Relaxed structures from a DFT study of an adlayer of atomic Cl on Si-terminated MnP-type RhSi(011) (axes b < a < c)

They can include metastable forms and reference structures, such as a clean host or a free molecule. Learned potentials proposed many of the starting structures, and made any amorphous part.

A slab (Cl12Rh48Si48), relaxed in rev-vdW-DF2 with the first 48 atoms held:
108
Lattice="13.2151 0 0 -5.5688 11.9845 0 0 0 22.5" pbc="T T F"
Si 12.645 1.027 6
Si 5.431 1.414 6
Si 7.949 4.023 6
Si 0.735 4.41 6
Si 3.253 7.019 6
Si 9.255 7.406 6
Si -1.443 10.016 6
Si 4.559 10.403 6
Rh 10.353 0.718 6.726
Rh 1.421 2.201 6.726
Rh 5.657 3.714 6.726
Rh 9.94 5.197 6.726
Rh 0.961 6.71 6.726
Rh 5.244 8.194 6.726
Rh -3.735 9.707 6.726
Rh 0.548 11.19 6.726
Rh 3.475 0.243 6.992
Rh 7.711 1.756 6.992
Rh -1.221 3.239 6.992
Rh 3.015 4.752 6.992
Rh 7.298 6.235 6.992
Rh -1.681 7.748 6.992
Rh 2.602 9.231 6.992
Rh 6.838 10.744 6.992
Si 3.701 2.543 7.718
Si 9.702 2.93 7.718
Si -0.995 5.539 7.718
Si 5.006 5.926 7.718
Si 7.524 8.535 7.718
Si 0.31 8.922 7.718
Si 2.828 11.531 7.718
Si -4.386 11.918 7.718
Si 0.161 2.173 8.795
Si 6.162 2.559 8.795
Si 8.68 5.169 8.795
Si 1.466 5.556 8.795
Si 3.984 8.165 8.795
Si -3.23 8.552 8.795
Si -0.712 11.161 8.795
Si 5.289 11.548 8.795
Rh 6.848 0.35 9.521
Rh 11.084 1.863 9.521
Rh 2.152 3.346 9.521
Rh 6.388 4.859 9.521
Rh -2.544 6.343 9.521
Rh 1.692 7.856 9.521
Rh 5.975 9.339 9.521
Rh -3.004 10.852 9.521
Rh 4.239 1.397 9.71
Rh 8.444 2.936 9.709
Rh 8.077 7.412 9.743
Rh -0.457 4.406 9.797
Rh 3.741 5.919 9.768
Rh -0.956 8.913 9.756
Rh 3.381 10.401 9.751
Rh 7.575 11.925 9.791
Si 9.117 0.72 10.468
Si 1.963 1.08 10.474
Si 4.421 3.716 10.496
Si 10.469 4.057 10.513
Si -0.268 6.727 10.519
Si 5.786 7.056 10.485
Si 8.242 9.713 10.525
Si 1.099 10.053 10.496
Si 11.643 0.795 11.604
Si 0.976 3.42 11.609
Si 5.649 0.422 11.691
Si 6.989 3.807 11.687
Si 9.481 6.386 11.659
Si 2.298 6.871 11.666
Si 4.776 9.382 11.672
Si -2.429 9.823 11.65
Rh 7.707 1.578 12.142
Rh 3.313 0.161 12.176
Rh 7.162 6.137 12.192
Rh -1.333 3.08 12.308
Rh 2.976 4.606 12.308
Rh -1.716 7.593 12.286
Rh 2.454 9.188 12.265
Rh 6.786 10.576 12.311
Rh 5.008 2.613 12.417
Rh -0.174 10.141 12.418
Rh 0.713 1.17 12.484
Rh 9.261 4.141 12.463
Rh 0.331 5.598 12.483
Rh 4.567 7.136 12.454
Rh 8.843 8.582 12.484
Rh 4.139 11.618 12.507
Si 9.782 1.944 13.315
Si 2.809 2.228 13.302
Si 5.28 4.912 13.255
Si -1.918 5.245 13.328
Si 0.546 7.983 13.279
Si 6.608 8.193 13.339
Si -4.162 10.974 13.306
Si 1.828 11.341 13.28
Cl -0.469 2.113 14.397
Cl 1.767 4.997 14.396
Cl -2.927 8.016 14.384
Cl 5.525 10.958 14.404
Cl 5.545 4.721 15.296
Cl 0.618 8.04 15.344
Cl 1.419 11.592 15.293
Cl 3.042 2.117 15.351
Cl 9.558 2.092 15.363
Cl -1.929 5.165 15.393
Cl 6.592 8.093 15.403
Cl -4.063 10.959 15.368

A slab (Cl14Rh48Si48), relaxed in rev-vdW-DF2 with the first 48 atoms held:
110
Lattice="13.2151 0 0 -5.5688 11.9845 0 0 0 22.5" pbc="T T F"
Si 12.645 1.027 6
Si 5.431 1.414 6
Si 7.949 4.023 6
Si 0.735 4.41 6
Si 3.253 7.019 6
Si 9.255 7.406 6
Si -1.443 10.016 6
Si 4.559 10.403 6
Rh 10.353 0.718 6.726
Rh 1.421 2.201 6.726
Rh 5.657 3.714 6.726
Rh 9.94 5.197 6.726
Rh 0.961 6.71 6.726
Rh 5.244 8.194 6.726
Rh -3.735 9.707 6.726
Rh 0.548 11.19 6.726
Rh 3.475 0.243 6.992
Rh 7.711 1.756 6.992
Rh -1.221 3.239 6.992
Rh 3.015 4.752 6.992
Rh 7.298 6.235 6.992
Rh -1.681 7.748 6.992
Rh 2.602 9.231 6.992
Rh 6.838 10.744 6.992
Si 3.701 2.543 7.718
Si 9.702 2.93 7.718
Si -0.995 5.539 7.718
Si 5.006 5.926 7.718
Si 7.524 8.535 7.718
Si 0.31 8.922 7.718
Si 2.828 11.531 7.718
Si -4.386 11.918 7.718
Si 0.161 2.173 8.795
Si 6.162 2.559 8.795
Si 8.68 5.169 8.795
Si 1.466 5.556 8.795
Si 3.984 8.165 8.795
Si -3.23 8.552 8.795
Si -0.712 11.161 8.795
Si 5.289 11.548 8.795
Rh 6.848 0.35 9.521
Rh 11.084 1.863 9.521
Rh 2.152 3.346 9.521
Rh 6.388 4.859 9.521
Rh -2.544 6.343 9.521
Rh 1.692 7.856 9.521
Rh 5.975 9.339 9.521
Rh -3.004 10.852 9.521
Rh 4.248 1.416 9.734
Rh -0.95 8.93 9.712
Rh 8.447 2.935 9.785
Rh -0.458 4.4 9.791
Rh 3.752 5.931 9.789
Rh 8.047 7.382 9.755
Rh 3.362 10.398 9.798
Rh 7.57 11.924 9.803
Si 9.098 0.729 10.522
Si 1.964 1.07 10.482
Si 4.403 3.717 10.509
Si 10.481 4.076 10.514
Si -0.285 6.728 10.465
Si 5.781 7.067 10.507
Si 8.235 9.71 10.513
Si 1.072 10.05 10.509
Si 5.625 0.38 11.643
Si 11.637 0.821 11.615
Si 0.951 3.382 11.604
Si 6.93 3.789 11.592
Si 9.493 6.436 11.646
Si 2.25 6.789 11.596
Si 4.797 9.418 11.609
Si -2.425 9.795 11.696
Rh 3.312 0.148 12.182
Rh -1.69 7.567 12.162
Rh 7.619 1.577 12.29
Rh -1.354 3.114 12.326
Rh 2.924 4.566 12.293
Rh 7.176 6.096 12.267
Rh 2.492 9.067 12.308
Rh 8.814 8.609 12.438
Rh 6.769 10.589 12.351
Rh 0.698 1.149 12.498
Rh 5.001 2.62 12.485
Rh 9.188 4.136 12.453
Rh 0.314 5.607 12.468
Rh 4.531 7.141 12.488
Rh -0.149 10.12 12.455
Rh 4.13 11.616 12.508
Si 9.81 1.981 13.344
Si 5.112 4.956 13.342
Si -1.96 5.352 13.295
Si 0.391 7.928 13.309
Si 6.59 8.251 13.303
Si -4.121 10.922 13.287
Si 1.863 11.222 13.335
Si 2.792 2.181 13.357
Cl 6.369 1.949 14.383
Cl -0.455 2.142 14.403
Cl 1.668 4.948 14.38
Cl 8.026 5.115 14.357
Cl 3.333 8.101 14.393
Cl 5.53 10.98 14.421
Cl -3.82 10.669 15.316
Cl 9.698 2.007 15.405
Cl 2.852 2.084 15.416
Cl 4.997 4.971 15.402
Cl -2.049 5.436 15.353
Cl 0.181 8.077 15.357
Cl 6.776 8.141 15.357
Cl 1.857 11.12 15.399

A slab (Cl14Rh48Si48), relaxed in rev-vdW-DF2 with the first 48 atoms held:
110
Lattice="13.2151 0 0 -5.5688 11.9845 0 0 0 22.5" pbc="T T F"
Si 12.645 1.027 6
Si 5.431 1.414 6
Si 7.949 4.023 6
Si 0.735 4.41 6
Si 3.253 7.019 6
Si 9.255 7.406 6
Si -1.443 10.016 6
Si 4.559 10.403 6
Rh 10.353 0.718 6.726
Rh 1.421 2.201 6.726
Rh 5.657 3.714 6.726
Rh 9.94 5.197 6.726
Rh 0.961 6.71 6.726
Rh 5.244 8.194 6.726
Rh -3.735 9.707 6.726
Rh 0.548 11.19 6.726
Rh 3.475 0.243 6.992
Rh 7.711 1.756 6.992
Rh -1.221 3.239 6.992
Rh 3.015 4.752 6.992
Rh 7.298 6.235 6.992
Rh -1.681 7.748 6.992
Rh 2.602 9.231 6.992
Rh 6.838 10.744 6.992
Si 3.701 2.543 7.718
Si 9.702 2.93 7.718
Si -0.995 5.539 7.718
Si 5.006 5.926 7.718
Si 7.524 8.535 7.718
Si 0.31 8.922 7.718
Si 2.828 11.531 7.718
Si -4.386 11.918 7.718
Si 0.161 2.173 8.795
Si 6.162 2.559 8.795
Si 8.68 5.169 8.795
Si 1.466 5.556 8.795
Si 3.984 8.165 8.795
Si -3.23 8.552 8.795
Si -0.712 11.161 8.795
Si 5.289 11.548 8.795
Rh 6.848 0.35 9.521
Rh 11.084 1.863 9.521
Rh 2.152 3.346 9.521
Rh 6.388 4.859 9.521
Rh -2.544 6.343 9.521
Rh 1.692 7.856 9.521
Rh 5.975 9.339 9.521
Rh -3.004 10.852 9.521
Rh 4.25 1.418 9.743
Rh 8.074 7.411 9.744
Rh 8.44 2.921 9.754
Rh -0.457 4.403 9.796
Rh 3.753 5.933 9.796
Rh -0.952 8.914 9.754
Rh 3.366 10.395 9.796
Rh 7.576 11.925 9.797
Si 9.107 0.726 10.507
Si 1.973 1.071 10.483
Si 4.421 3.726 10.51
Si 10.474 4.053 10.514
Si -0.285 6.718 10.506
Si 5.797 7.064 10.483
Si 8.244 9.718 10.51
Si 1.082 10.045 10.515
Si 5.625 0.381 11.643
Si 11.653 0.794 11.601
Si 0.985 3.401 11.61
Si 6.973 3.84 11.647
Si 9.45 6.373 11.643
Si 2.261 6.786 11.601
Si 4.809 9.393 11.61
Si -2.418 9.832 11.647
Rh 3.312 0.147 12.204
Rh 7.646 1.595 12.25
Rh 7.136 6.139 12.204
Rh -1.746 7.587 12.249
Rh -1.329 3.078 12.314
Rh 2.96 4.58 12.326
Rh 2.494 9.07 12.314
Rh 6.783 10.572 12.326
Rh 0.713 1.158 12.481
Rh 5.014 2.588 12.452
Rh 9.253 4.138 12.464
Rh 0.313 5.6 12.493
Rh 4.536 7.15 12.481
Rh 8.838 8.58 12.453
Rh -0.139 10.131 12.464
Rh 4.136 11.592 12.493
Si 9.837 1.936 13.3
Si 5.243 4.967 13.305
Si -1.943 5.231 13.333
Si 0.445 7.928 13.3
Si -4.149 10.959 13.304
Si 1.879 11.223 13.333
Si 2.816 2.209 13.352
Si 6.639 8.201 13.352
Cl 6.406 1.955 14.348
Cl -2.988 7.946 14.348
Cl -0.442 2.115 14.393
Cl 1.72 4.975 14.404
Cl 3.381 8.107 14.393
Cl 5.542 10.968 14.404
Cl 9.656 2.033 15.355
Cl 2.908 2.14 15.411
Cl 5.354 4.93 15.364
Cl -1.96 5.135 15.396
Cl 0.263 8.025 15.355
Cl 6.729 8.132 15.411
Cl -4.038 10.923 15.364
Cl 1.862 11.127 15.396

A slab (Cl14Rh48Si48), relaxed in rev-vdW-DF2 with the first 48 atoms held:
110
Lattice="13.2151 0 0 -5.5688 11.9845 0 0 0 22.5" pbc="T T F"
Si 12.645 1.027 6
Si 5.431 1.414 6
Si 7.949 4.023 6
Si 0.735 4.41 6
Si 3.253 7.019 6
Si 9.255 7.406 6
Si -1.443 10.016 6
Si 4.559 10.403 6
Rh 10.353 0.718 6.726
Rh 1.421 2.201 6.726
Rh 5.657 3.714 6.726
Rh 9.94 5.197 6.726
Rh 0.961 6.71 6.726
Rh 5.244 8.194 6.726
Rh -3.735 9.707 6.726
Rh 0.548 11.19 6.726
Rh 3.475 0.243 6.992
Rh 7.711 1.756 6.992
Rh -1.221 3.239 6.992
Rh 3.015 4.752 6.992
Rh 7.298 6.235 6.992
Rh -1.681 7.748 6.992
Rh 2.602 9.231 6.992
Rh 6.838 10.744 6.992
Si 3.701 2.543 7.718
Si 9.702 2.93 7.718
Si -0.995 5.539 7.718
Si 5.006 5.926 7.718
Si 7.524 8.535 7.718
Si 0.31 8.922 7.718
Si 2.828 11.531 7.718
Si -4.386 11.918 7.718
Si 0.161 2.173 8.795
Si 6.162 2.559 8.795
Si 8.68 5.169 8.795
Si 1.466 5.556 8.795
Si 3.984 8.165 8.795
Si -3.23 8.552 8.795
Si -0.712 11.161 8.795
Si 5.289 11.548 8.795
Rh 6.848 0.35 9.521
Rh 11.084 1.863 9.521
Rh 2.152 3.346 9.521
Rh 6.388 4.859 9.521
Rh -2.544 6.343 9.521
Rh 1.692 7.856 9.521
Rh 5.975 9.339 9.521
Rh -3.004 10.852 9.521
Rh 8.454 2.953 9.742
Rh 3.379 10.404 9.747
Rh 4.227 1.392 9.755
Rh -0.462 4.407 9.793
Rh 3.741 5.92 9.76
Rh 8.061 7.402 9.791
Rh -0.946 8.93 9.796
Rh 7.573 11.925 9.783
Si 9.1 0.734 10.475
Si 1.957 1.073 10.5
Si 4.403 3.716 10.5
Si 10.474 4.066 10.512
Si -0.281 6.733 10.519
Si 5.775 7.05 10.514
Si 8.222 9.716 10.52
Si 1.103 10.068 10.493
Si 5.679 0.441 11.647
Si 11.623 0.8 11.598
Si 0.944 3.411 11.592
Si 6.951 3.763 11.641
Si 9.502 6.405 11.609
Si -2.46 9.777 11.598
Si 2.277 6.874 11.659
Si 4.744 9.37 11.653
Rh 7.698 1.565 12.193
Rh 2.432 9.187 12.249
Rh 3.348 0.111 12.259
Rh -1.345 3.08 12.299
Rh 2.934 4.603 12.274
Rh 7.197 6.075 12.295
Rh -1.744 7.579 12.338
Rh 6.75 10.565 12.285
Rh 4.986 2.631 12.447
Rh -0.213 10.138 12.447
Rh 0.695 1.15 12.479
Rh 9.237 4.144 12.489
Rh 0.314 5.603 12.464
Rh 4.551 7.12 12.465
Rh 8.83 8.611 12.503
Rh 4.137 11.61 12.475
Si 2.752 2.251 13.293
Si 5.157 4.902 13.298
Si -1.904 5.243 13.344
Si 0.539 7.994 13.308
Si 6.564 8.22 13.332
Si -4.287 10.953 13.343
Si 1.867 11.329 13.31
Si 9.768 1.955 13.357
Cl -1.359 11.117 14.349
Cl -0.479 2.113 14.387
Cl 1.705 4.968 14.364
Cl 8.049 5.112 14.387
Cl -2.989 7.982 14.415
Cl 5.479 10.942 14.378
Cl 2.927 2.131 15.347
Cl 9.672 1.998 15.416
Cl 5.001 4.946 15.358
Cl -1.828 5.159 15.405
Cl 0.683 7.985 15.367
Cl 6.524 8.114 15.395
Cl -4.402 10.965 15.404
Cl 1.77 11.441 15.368

A slab (Cl14Rh48Si48), relaxed in rev-vdW-DF2 with the first 48 atoms held:
110
Lattice="13.2151 0 0 -5.5688 11.9845 0 0 0 22.5" pbc="T T F"
Si 12.645 1.027 6
Si 5.431 1.414 6
Si 7.949 4.023 6
Si 0.735 4.41 6
Si 3.253 7.019 6
Si 9.255 7.406 6
Si -1.443 10.016 6
Si 4.559 10.403 6
Rh 10.353 0.718 6.726
Rh 1.421 2.201 6.726
Rh 5.657 3.714 6.726
Rh 9.94 5.197 6.726
Rh 0.961 6.71 6.726
Rh 5.244 8.194 6.726
Rh -3.735 9.707 6.726
Rh 0.548 11.19 6.726
Rh 3.475 0.243 6.992
Rh 7.711 1.756 6.992
Rh -1.221 3.239 6.992
Rh 3.015 4.752 6.992
Rh 7.298 6.235 6.992
Rh -1.681 7.748 6.992
Rh 2.602 9.231 6.992
Rh 6.838 10.744 6.992
Si 3.701 2.543 7.718
Si 9.702 2.93 7.718
Si -0.995 5.539 7.718
Si 5.006 5.926 7.718
Si 7.524 8.535 7.718
Si 0.31 8.922 7.718
Si 2.828 11.531 7.718
Si -4.386 11.918 7.718
Si 0.161 2.173 8.795
Si 6.162 2.559 8.795
Si 8.68 5.169 8.795
Si 1.466 5.556 8.795
Si 3.984 8.165 8.795
Si -3.23 8.552 8.795
Si -0.712 11.161 8.795
Si 5.289 11.548 8.795
Rh 6.848 0.35 9.521
Rh 11.084 1.863 9.521
Rh 2.152 3.346 9.521
Rh 6.388 4.859 9.521
Rh -2.544 6.343 9.521
Rh 1.692 7.856 9.521
Rh 5.975 9.339 9.521
Rh -3.004 10.852 9.521
Rh 4.25 1.407 9.726
Rh 8.447 2.949 9.741
Rh -0.456 4.417 9.744
Rh 3.751 5.924 9.812
Rh 8.058 7.398 9.779
Rh -0.954 8.914 9.754
Rh 3.365 10.395 9.805
Rh 7.578 11.943 9.819
Si 9.095 0.739 10.499
Si 1.998 1.074 10.483
Si 10.47 4.067 10.477
Si -0.28 6.715 10.505
Si 5.783 7.051 10.522
Si 8.239 9.723 10.507
Si 1.075 10.07 10.51
Si 4.41 3.7 10.553
Si 0.913 3.387 11.588
Si 6.905 3.74 11.642
Si 9.466 6.37 11.589
Si 2.247 6.805 11.61
Si 4.782 9.385 11.611
Si -2.422 9.843 11.641
Si 5.668 0.48 11.694
Si 11.608 0.799 11.653
Rh 3.325 0.189 12.228
Rh 7.738 1.579 12.237
Rh -1.409 3.128 12.184
Rh -1.752 7.58 12.242
Rh 7.157 6.072 12.282
Rh 6.773 10.535 12.327
Rh 0.631 1.094 12.39
Rh 2.881 4.553 12.38
Rh 8.839 8.561 12.439
Rh 2.474 9.1 12.351
Rh -0.167 10.158 12.43
Rh 4.986 2.677 12.545
Rh 9.216 4.154 12.482
Rh 0.299 5.607 12.498
Rh 4.511 7.131 12.501
Rh 4.138 11.563 12.486
Si 9.879 1.97 13.319
Si -1.913 5.183 13.349
Si 0.43 7.976 13.283
Si 6.623 8.222 13.334
Si -4.155 10.932 13.261
Si 1.824 11.358 13.296
Si 2.668 2.244 13.386
Si 5.133 4.948 13.387
Cl -3.018 7.853 14.335
Cl 8.007 5.037 14.383
Cl 1.755 5.144 14.441
Cl 3.395 8.193 14.419
Cl 5.559 10.991 14.4
Cl 0.854 2.092 14.688
Cl 4.083 1.759 14.964
Cl 0.244 8.136 15.336
Cl -3.91 10.871 15.313
Cl 1.548 11.54 15.339
Cl 10.026 1.942 15.379
Cl -1.788 5.083 15.408
Cl 6.709 8.148 15.395
Cl 5.012 5.008 15.453

A slab (Cl16Rh48Si48), relaxed in rev-vdW-DF2 with the first 48 atoms held:
112
Lattice="13.2151 0 0 -5.5688 11.9845 0 0 0 22.5" pbc="T T F"
Si 12.645 1.027 6
Si 5.431 1.414 6
Si 7.949 4.023 6
Si 0.735 4.41 6
Si 3.253 7.019 6
Si 9.255 7.406 6
Si -1.443 10.016 6
Si 4.559 10.403 6
Rh 10.353 0.718 6.726
Rh 1.421 2.201 6.726
Rh 5.657 3.714 6.726
Rh 9.94 5.197 6.726
Rh 0.961 6.71 6.726
Rh 5.244 8.194 6.726
Rh -3.735 9.707 6.726
Rh 0.548 11.19 6.726
Rh 3.475 0.243 6.992
Rh 7.711 1.756 6.992
Rh -1.221 3.239 6.992
Rh 3.015 4.752 6.992
Rh 7.298 6.235 6.992
Rh -1.681 7.748 6.992
Rh 2.602 9.231 6.992
Rh 6.838 10.744 6.992
Si 3.701 2.543 7.718
Si 9.702 2.93 7.718
Si -0.995 5.539 7.718
Si 5.006 5.926 7.718
Si 7.524 8.535 7.718
Si 0.31 8.922 7.718
Si 2.828 11.531 7.718
Si -4.386 11.918 7.718
Si 0.161 2.173 8.795
Si 6.162 2.559 8.795
Si 8.68 5.169 8.795
Si 1.466 5.556 8.795
Si 3.984 8.165 8.795
Si -3.23 8.552 8.795
Si -0.712 11.161 8.795
Si 5.289 11.548 8.795
Rh 6.848 0.35 9.521
Rh 11.084 1.863 9.521
Rh 2.152 3.346 9.521
Rh 6.388 4.859 9.521
Rh -2.544 6.343 9.521
Rh 1.692 7.856 9.521
Rh 5.975 9.339 9.521
Rh -3.004 10.852 9.521
Rh 4.237 1.408 9.793
Rh 8.447 2.937 9.794
Rh -0.46 4.404 9.793
Rh 3.751 5.933 9.793
Rh 8.06 7.401 9.794
Rh -0.945 8.929 9.793
Rh 3.363 10.396 9.794
Rh 7.574 11.925 9.794
Si 9.095 0.732 10.513
Si 1.964 1.066 10.513
Si 4.4 3.728 10.513
Si 10.482 4.063 10.512
Si -0.296 6.723 10.512
Si 5.786 7.059 10.513
Si 8.223 9.72 10.513
Si 1.09 10.055 10.511
Si 5.657 0.401 11.598
Si 11.632 0.804 11.598
Si 0.959 3.397 11.597
Si 6.937 3.801 11.598
Si 9.479 6.395 11.598
Si 2.241 6.796 11.597
Si 4.782 9.39 11.597
Si -2.456 9.792 11.598
Rh 3.359 0.088 12.304
Rh 7.62 1.585 12.305
Rh -1.338 3.084 12.304
Rh 2.924 4.581 12.304
Rh 7.182 6.08 12.304
Rh -1.772 7.577 12.303
Rh 2.486 9.075 12.304
Rh 6.745 10.573 12.305
Rh 0.701 1.14 12.483
Rh 4.999 2.616 12.482
Rh 9.222 4.137 12.482
Rh 0.302 5.612 12.482
Rh 4.526 7.133 12.483
Rh 8.821 8.61 12.483
Rh -0.169 10.13 12.482
Rh 4.126 11.604 12.483
Si 9.819 1.955 13.344
Si 2.768 2.238 13.344
Si 5.123 4.951 13.344
Si -1.928 5.234 13.343
Si 0.427 7.947 13.343
Si 6.59 8.231 13.344
Si -4.27 10.944 13.345
Si 1.895 11.226 13.344
Cl 6.376 1.965 14.388
Cl -0.467 2.116 14.388
Cl 1.68 4.961 14.388
Cl 8.051 5.112 14.388
Cl -3.017 7.957 14.389
Cl 3.355 8.109 14.388
Cl 5.503 10.954 14.389
Cl -1.342 11.103 14.388
Cl 9.701 1.964 15.403
Cl 2.825 2.135 15.402
Cl 5.005 4.96 15.403
Cl -1.871 5.133 15.402
Cl 0.308 7.955 15.402
Cl 6.648 8.126 15.403
Cl -4.383 10.953 15.403
Cl 1.952 11.124 15.403

A slab (Cl16Rh48Si48), relaxed in rev-vdW-DF2 with the first 48 atoms held:
112
Lattice="13.2151 0 0 -5.5688 11.9845 0 0 0 22.5" pbc="T T F"
Si 12.645 1.027 6
Si 5.431 1.414 6
Si 7.949 4.023 6
Si 0.735 4.41 6
Si 3.253 7.019 6
Si 9.255 7.406 6
Si -1.443 10.016 6
Si 4.559 10.403 6
Rh 10.353 0.718 6.726
Rh 1.421 2.201 6.726
Rh 5.657 3.714 6.726
Rh 9.94 5.197 6.726
Rh 0.961 6.71 6.726
Rh 5.244 8.194 6.726
Rh -3.735 9.707 6.726
Rh 0.548 11.19 6.726
Rh 3.475 0.243 6.992
Rh 7.711 1.756 6.992
Rh -1.221 3.239 6.992
Rh 3.015 4.752 6.992
Rh 7.298 6.235 6.992
Rh -1.681 7.748 6.992
Rh 2.602 9.231 6.992
Rh 6.838 10.744 6.992
Si 3.701 2.543 7.718
Si 9.702 2.93 7.718
Si -0.995 5.539 7.718
Si 5.006 5.926 7.718
Si 7.524 8.535 7.718
Si 0.31 8.922 7.718
Si 2.828 11.531 7.718
Si -4.386 11.918 7.718
Si 0.161 2.173 8.795
Si 6.162 2.559 8.795
Si 8.68 5.169 8.795
Si 1.466 5.556 8.795
Si 3.984 8.165 8.795
Si -3.23 8.552 8.795
Si -0.712 11.161 8.795
Si 5.289 11.548 8.795
Rh 6.848 0.35 9.521
Rh 11.084 1.863 9.521
Rh 2.152 3.346 9.521
Rh 6.388 4.859 9.521
Rh -2.544 6.343 9.521
Rh 1.692 7.856 9.521
Rh 5.975 9.339 9.521
Rh -3.004 10.852 9.521
Rh -0.954 8.913 9.745
Rh 4.234 1.402 9.788
Rh 8.448 2.933 9.786
Rh -0.458 4.407 9.787
Rh 3.753 5.925 9.785
Rh 8.07 7.411 9.804
Rh 3.354 10.391 9.783
Rh 7.566 11.926 9.805
Si 9.1 0.722 10.52
Si 1.967 1.059 10.523
Si 4.399 3.714 10.508
Si 10.485 4.057 10.506
Si -0.296 6.723 10.508
Si 5.786 7.068 10.505
Si 1.072 10.044 10.517
Si 8.243 9.753 10.558
Si 5.616 0.376 11.642
Si 11.662 0.805 11.604
Si 0.931 3.353 11.591
Si 6.932 3.773 11.585
Si 9.503 6.36 11.6
Si 2.273 6.781 11.587
Si 4.781 9.426 11.581
Si -2.438 9.792 11.599
Rh 3.336 0.034 12.311
Rh 7.614 1.573 12.284
Rh -1.376 3.108 12.321
Rh 2.921 4.549 12.289
Rh 7.154 6.053 12.282
Rh -1.682 7.588 12.275
Rh 2.496 9.069 12.311
Rh 6.691 10.51 12.275
Rh 8.874 8.463 12.376
Rh 0.769 1.227 12.505
Rh 5.003 2.607 12.491
Rh 9.186 4.13 12.459
Rh 0.328 5.59 12.471
Rh 4.551 7.154 12.485
Rh -0.114 10.134 12.496
Rh 4.126 11.642 12.509
Si 9.818 1.97 13.348
Si 5.111 4.955 13.334
Si -1.933 5.286 13.29
Si 0.493 7.912 13.296
Si 6.661 8.229 13.324
Si 2.821 2.188 13.386
Si 1.89 11.229 13.363
Cl 6.355 1.899 14.385
Cl -0.416 2.241 14.409
Cl 1.703 4.983 14.38
Cl 8.03 5.098 14.37
Cl 3.415 8.137 14.394
Cl -3.001 8.712 14.424
Si -2.692 11.017 14.378
Cl 5.587 10.971 14.368
Cl -2.037 5.431 15.345
Cl -4.496 11.338 15.335
Cl 9.732 2.006 15.411
Cl 5.011 4.983 15.395
Cl 0.336 7.979 15.354
Cl 6.766 8.139 15.386
Cl 2.064 11.121 15.419
Cl 2.893 2.236 15.454
Cl -1.277 11.064 15.868

A slab (Cl17Rh48Si48), relaxed in rev-vdW-DF2 with the first 48 atoms held:
113
Lattice="13.2151 0 0 -5.5688 11.9845 0 0 0 22.5" pbc="T T F"
Si 12.645 1.027 6
Si 5.431 1.414 6
Si 7.949 4.023 6
Si 0.735 4.41 6
Si 3.253 7.019 6
Si 9.255 7.406 6
Si -1.443 10.016 6
Si 4.559 10.403 6
Rh 10.353 0.718 6.726
Rh 1.421 2.201 6.726
Rh 5.657 3.714 6.726
Rh 9.94 5.197 6.726
Rh 0.961 6.71 6.726
Rh 5.244 8.194 6.726
Rh -3.735 9.707 6.726
Rh 0.548 11.19 6.726
Rh 3.475 0.243 6.992
Rh 7.711 1.756 6.992
Rh -1.221 3.239 6.992
Rh 3.015 4.752 6.992
Rh 7.298 6.235 6.992
Rh -1.681 7.748 6.992
Rh 2.602 9.231 6.992
Rh 6.838 10.744 6.992
Si 3.701 2.543 7.718
Si 9.702 2.93 7.718
Si -0.995 5.539 7.718
Si 5.006 5.926 7.718
Si 7.524 8.535 7.718
Si 0.31 8.922 7.718
Si 2.828 11.531 7.718
Si -4.386 11.918 7.718
Si 0.161 2.173 8.795
Si 6.162 2.559 8.795
Si 8.68 5.169 8.795
Si 1.466 5.556 8.795
Si 3.984 8.165 8.795
Si -3.23 8.552 8.795
Si -0.712 11.161 8.795
Si 5.289 11.548 8.795
Rh 6.848 0.35 9.521
Rh 11.084 1.863 9.521
Rh 2.152 3.346 9.521
Rh 6.388 4.859 9.521
Rh -2.544 6.343 9.521
Rh 1.692 7.856 9.521
Rh 5.975 9.339 9.521
Rh -3.004 10.852 9.521
Rh 4.239 1.404 9.806
Rh 8.446 2.923 9.785
Rh -0.458 4.401 9.769
Rh 3.751 5.93 9.758
Rh 8.055 7.396 9.791
Rh -0.948 8.925 9.786
Rh 3.36 10.394 9.787
Rh 7.587 11.941 9.826
Si 9.1 0.722 10.534
Si 4.399 3.728 10.528
Si 10.468 4.066 10.502
Si -0.296 6.714 10.506
Si 5.777 7.055 10.511
Si 8.221 9.716 10.505
Si 1.088 10.052 10.498
Si 2.009 1.075 10.555
Si 5.642 0.38 11.6
Si 11.593 0.789 11.585
Si 0.952 3.373 11.613
Si 6.935 3.787 11.595
Si 9.47 6.356 11.598
Si 2.253 6.791 11.573
Si 4.75 9.404 11.585
Si -2.463 9.791 11.592
Rh -1.331 3.099 12.175
Rh 2.9 4.622 12.205
Rh 7.591 1.556 12.296
Rh 7.179 6.06 12.297
Rh -1.788 7.558 12.289
Rh 2.482 9.065 12.285
Rh 6.711 10.539 12.3
Rh 3.353 0.074 12.399
Rh 0.619 1.071 12.379
Rh 4.981 2.628 12.547
Rh 9.224 4.081 12.521
Rh 0.312 5.628 12.481
Rh 4.546 7.155 12.489
Rh 8.805 8.586 12.465
Rh -0.177 10.083 12.464
Rh 4.104 11.659 12.55
Si 5.086 4.959 13.319
Si -1.92 5.229 13.312
Si 0.418 7.919 13.345
Si -4.315 10.882 13.326
Si 1.863 11.186 13.335
Si 6.587 8.204 13.351
Si 9.605 1.907 13.714
Si 3.34 1.853 14.07
Cl 6.4 1.988 14.361
Cl 11.674 2.154 14.39
Cl 1.791 4.989 14.356
Cl 8.053 5.088 14.375
Cl -3.046 7.914 14.368
Cl 3.33 8.111 14.382
Cl -1.37 10.915 14.413
Cl 5.46 10.87 14.407
Cl 1.277 1.954 14.575
Cl 5.007 5.016 15.386
Cl -1.857 5.163 15.383
Cl 0.29 7.924 15.404
Cl 6.663 8.085 15.41
Cl -4.431 10.835 15.395
Cl 1.832 11.062 15.394
Cl 9.056 1.928 15.744
Cl 3.87 1.815 16.079
